Relaxed surfaces of WSc3Ti4N8 (R-3m)

Miller indices refer to the conventional cell with roughly a = 6.2 Å, c = 15.1 Å. A slab's termination, or an adsorbate's site, needn't be the most stable one. Unless it was free, the lattice is the bulk crystal's, which may come from another functional.

A (01-12) slab with H added as an adsorbate (HN16Sc6Ti8W2), relaxed in RPBE with the first 16 atoms held:
33
Lattice="6.1705 0 0 0 6.1816 0 0 0 21.5236" pbc="T T F"
N 3.085 0.096 6.227
N 0 3.028 6.185
N 3.085 3.059 6.182
N 0 0.076 6.289
Sc 1.551 4.653 6.266
Sc 4.62 4.653 6.266
Ti 1.572 1.58 6.399
Ti 4.599 1.58 6.399
Ti 0 0.011 8.421
Ti 3.085 0.011 8.421
N 1.558 1.522 8.387
N 4.613 1.522 8.387
Sc 0 3.102 8.421
W 3.085 3.102 8.421
N 1.558 4.682 8.456
N 4.613 4.682 8.456
N 0 6.176 10.511
Sc 1.547 1.545 10.609
Sc 4.624 1.545 10.609
N 3.085 3.195 10.645
N 0 3.156 10.695
Ti 1.505 4.715 10.683
Ti 4.665 4.715 10.684
N 3.085 6.157 10.665
Ti 3.085 3.227 12.641
Ti 0 3.063 12.698
N 1.499 1.613 12.827
N 4.674 1.611 12.827
N 1.539 4.613 12.846
N 4.632 4.613 12.846
W 0 6.063 12.756
Sc 3.086 0.083 12.891
H 0 6.099 14.51

A (01-12) slab with O added as an adsorbate (N16OSc6Ti8W2), relaxed in RPBE with the first 16 atoms held:
33
Lattice="6.1705 0 0 0 6.1816 0 0 0 21.5236" pbc="T T F"
N 3.085 0.096 6.227
N 0 3.028 6.185
N 3.085 3.059 6.182
N 0 0.076 6.289
Sc 1.551 4.653 6.266
Sc 4.62 4.653 6.266
Ti 1.572 1.58 6.399
Ti 4.599 1.58 6.399
Ti 0 0.011 8.421
Ti 3.085 0.011 8.421
N 1.558 1.522 8.387
N 4.613 1.522 8.387
Sc 0 3.102 8.421
W 3.085 3.102 8.421
N 1.558 4.682 8.456
N 4.613 4.682 8.456
Sc 1.538 1.532 10.582
Sc 4.633 1.533 10.582
Ti 1.541 4.696 10.558
Ti 4.629 4.695 10.558
N 0 6.145 10.639
N 3.085 6.161 10.63
N 0 3.164 10.666
N 3.085 3.166 10.676
Ti 0 3.172 12.639
Ti 3.086 3.162 12.608
Sc 3.085 0.042 12.817
N 1.501 1.634 12.82
N 4.671 1.633 12.82
N 1.51 4.654 12.782
N 4.66 4.652 12.782
W 0 0.033 13.106
O 0 0.009 14.828
